Relaxed structures from a DFT study of these cases:
- Sn in place of one Al atom in the top plane of the Al-terminated Al3Ti(110) surface
- Sn in place of one Al atom 1.1 Å below the Al-terminated Al3Ti(110) surface
- Sn in place of one Al atom 4.0 Å below the Al-terminated Al3Ti(110) surface
- Sn in place of one Al atom 5.4 Å below the Al-terminated Al3Ti(110) surface

They can include metastable forms, forms that only their symmetry keeps from distorting, and reference structures, such as a clean host or a free molecule. Many lattices were held, and may come from another functional. Learned potentials proposed many of the starting structures, and made any amorphous part.

A slab (41 Al, 1 Sn and 12 Ti atoms), relaxed in rev-vdW-DF2 with the first 18 atoms held:
54
Lattice="9.1961 0 0 -4.0263 7.6053 0 0 0 24.3" pbc="T T F"
Al 4.598 0 5.5
Al 6.992 1.268 5.5
Al 0.191 2.535 5.5
Al 2.585 3.803 5.5
Al 4.979 5.07 5.5
Al -1.823 6.338 5.5
Ti 0 0 6.854
Al 2.394 1.268 6.854
Ti 4.789 2.535 6.854
Al -2.013 3.803 6.854
Ti 0.381 5.07 6.854
Al 2.776 6.338 6.854
Al 4.598 0 8.209
Al 6.992 1.268 8.209
Al 0.191 2.535 8.209
Al 2.585 3.803 8.209
Al 4.979 5.07 8.209
Al -1.823 6.338 8.209
Al 0.001 -0.001 9.565
Ti 2.394 1.267 9.626
Al 4.789 2.534 9.565
Ti 7.182 3.802 9.637
Al 0.381 5.07 9.566
Ti 2.776 6.338 9.636
Al 4.597 0.001 10.93
Al 6.993 1.267 10.936
Al 0.192 2.533 10.93
Al 2.585 3.804 10.934
Al 4.979 5.07 10.935
Al -1.823 6.336 10.935
Ti 9.193 0.003 12.269
Al 2.394 1.267 12.312
Ti 4.791 2.531 12.269
Al -2.011 3.798 12.33
Ti 0.381 5.07 12.271
Al 2.774 6.341 12.329
Al 4.599 0.003 13.622
Al 0.189 2.531 13.622
Al 2.577 3.807 13.637
Al 4.979 5.07 13.63
Al -1.816 6.333 13.637
Al 6.992 1.267 13.67
Ti 2.394 1.267 15.027
Ti -2.014 3.805 15.05
Ti 2.776 6.334 15.049
Al 4.764 2.552 15.136
Al -4.003 7.587 15.136
Al 0.381 5.07 15.19
Al 0.275 2.537 16.257
Al 2.615 3.808 16.29
Al 4.979 5.069 16.276
Al -1.853 6.331 16.29
Al 0.486 7.602 16.257
Sn 6.992 1.266 16.529

A slab (41 Al, 1 Sn and 12 Ti atoms), relaxed in rev-vdW-DF2 with the first 18 atoms held:
54
Lattice="9.1961 0 0 -4.0263 7.6053 0 0 0 24.3" pbc="T T F"
Al 4.598 0 5.5
Al 6.992 1.268 5.5
Al 0.191 2.535 5.5
Al 2.585 3.803 5.5
Al 4.979 5.07 5.5
Al -1.823 6.338 5.5
Ti 0 0 6.854
Al 2.394 1.268 6.854
Ti 4.789 2.535 6.854
Al -2.013 3.803 6.854
Ti 0.381 5.07 6.854
Al 2.776 6.338 6.854
Al 4.598 0 8.209
Al 6.992 1.268 8.209
Al 0.191 2.535 8.209
Al 2.585 3.803 8.209
Al 4.979 5.07 8.209
Al -1.823 6.338 8.209
Ti 2.394 1.267 9.625
Al 4.79 2.534 9.56
Ti 7.182 3.802 9.64
Al 0.381 5.069 9.575
Ti 2.776 6.338 9.64
Al 5.169 7.603 9.56
Al 6.992 1.267 10.938
Al 0.189 2.537 10.935
Al 2.583 3.803 10.935
Al 4.979 5.069 10.939
Al -1.822 6.336 10.935
Al 0.571 7.603 10.935
Al 2.393 1.267 12.305
Ti 4.793 2.537 12.255
Al -2.006 3.805 12.342
Ti 0.38 5.07 12.312
Al 2.768 6.332 12.342
Ti 5.163 7.602 12.255
Al 4.59 0.034 13.636
Al 6.991 1.267 13.644
Al 0.196 2.501 13.636
Al 2.608 3.777 13.636
Al 4.978 5.069 13.645
Al -1.849 6.362 13.635
Ti 2.393 1.267 15.02
Al 4.818 2.551 15.104
Ti -2.01 3.805 15.064
Ti 2.769 6.335 15.064
Al 5.137 7.588 15.103
Sn 0.379 5.07 15.444
Al 4.549 0.145 16.332
Al 6.991 1.267 16.297
Al 0.237 2.388 16.332
Al 2.678 3.681 16.332
Al 4.977 5.07 16.298
Al -1.918 6.458 16.331

A slab (41 Al, 1 Sn and 12 Ti atoms), relaxed in rev-vdW-DF2 with the first 18 atoms held:
54
Lattice="9.1961 0 0 -4.0263 7.6053 0 0 0 24.3" pbc="T T F"
Al 4.598 0 5.5
Al 6.992 1.268 5.5
Al 0.191 2.535 5.5
Al 2.585 3.803 5.5
Al 4.979 5.07 5.5
Al -1.823 6.338 5.5
Ti 0 0 6.854
Al 2.394 1.268 6.854
Ti 4.789 2.535 6.854
Al -2.013 3.803 6.854
Ti 0.381 5.07 6.854
Al 2.776 6.338 6.854
Al 4.598 0 8.209
Al 6.992 1.268 8.209
Al 0.191 2.535 8.209
Al 2.585 3.803 8.209
Al 4.979 5.07 8.209
Al -1.823 6.338 8.209
Ti 2.387 1.264 9.635
Al 4.789 2.535 9.56
Ti -2.006 3.807 9.635
Al 0.384 5.071 9.572
Ti 2.775 6.338 9.623
Al 5.167 7.603 9.572
Al 4.559 0.035 10.926
Al 6.986 1.32 10.926
Al 0.191 2.535 10.944
Al 2.592 3.751 10.926
Al 5.018 5.036 10.926
Al -1.822 6.338 10.944
Ti 0.023 0.013 12.283
Al 2.391 1.266 12.34
Ti 4.789 2.536 12.281
Al -2.009 3.805 12.34
Ti 0.359 5.059 12.283
Sn 2.775 6.339 12.367
Al 4.55 0.051 13.69
Al 6.977 1.336 13.689
Al 0.191 2.536 13.657
Al 2.599 3.736 13.689
Al 5.027 5.021 13.689
Al -1.823 6.339 13.658
Ti 2.387 1.265 15.072
Ti -2.007 3.807 15.072
Ti 2.775 6.339 15.119
Al -0.001 0.001 15.216
Al 4.788 2.536 15.235
Al 0.381 5.072 15.216
Al 4.595 0 16.332
Al 6.995 1.27 16.332
Al 0.19 2.537 16.314
Al 2.581 3.803 16.332
Al 4.981 5.073 16.332
Al -1.823 6.339 16.315

A slab (41 Al, 1 Sn and 12 Ti atoms), relaxed in rev-vdW-DF2 with the first 18 atoms held:
54
Lattice="9.1961 0 0 -4.0263 7.6053 0 0 0 24.3" pbc="T T F"
Al 4.598 0 5.5
Al 6.992 1.268 5.5
Al 0.191 2.535 5.5
Al 2.585 3.803 5.5
Al 4.979 5.07 5.5
Al -1.823 6.338 5.5
Ti 0 0 6.854
Al 2.394 1.268 6.854
Ti 4.789 2.535 6.854
Al -2.013 3.803 6.854
Ti 0.381 5.07 6.854
Al 2.776 6.338 6.854
Al 4.598 0 8.209
Al 6.992 1.268 8.209
Al 0.191 2.535 8.209
Al 2.585 3.803 8.209
Al 4.979 5.07 8.209
Al -1.823 6.338 8.209
Ti 2.405 1.259 9.65
Al 4.789 2.534 9.57
Ti 7.172 3.811 9.65
Al 0.363 5.154 9.554
Al 5.188 7.522 9.554
Ti 2.775 6.338 9.652
Al 6.93 1.234 10.949
Al 2.647 3.837 10.949
Sn 0.19 2.535 10.984
Al 4.99 5.075 10.954
Al -1.823 6.338 10.96
Al 0.56 7.6 10.955
Ti 4.788 2.535 12.281
Ti 0.38 5.083 12.301
Ti 5.17 7.593 12.301
Al 2.456 1.204 12.387
Al 7.12 3.866 12.387
Al 2.775 6.338 12.354
Al 6.994 1.278 13.663
Al 2.581 3.793 13.663
Al 4.961 5.077 13.68
Al -1.824 6.338 13.696
Al 0.588 7.599 13.68
Al 0.19 2.535 13.77
Ti 2.39 1.267 15.088
Ti -2.011 3.804 15.089
Ti 2.774 6.338 15.071
Al 9.193 0.001 15.228
Al 4.787 2.536 15.218
Al 0.382 5.071 15.229
Al 4.597 0.002 16.33
Al 6.991 1.267 16.322
Al 2.584 3.805 16.321
Al 4.978 5.07 16.329
Al -1.824 6.339 16.341
Al 0.19 2.536 16.39
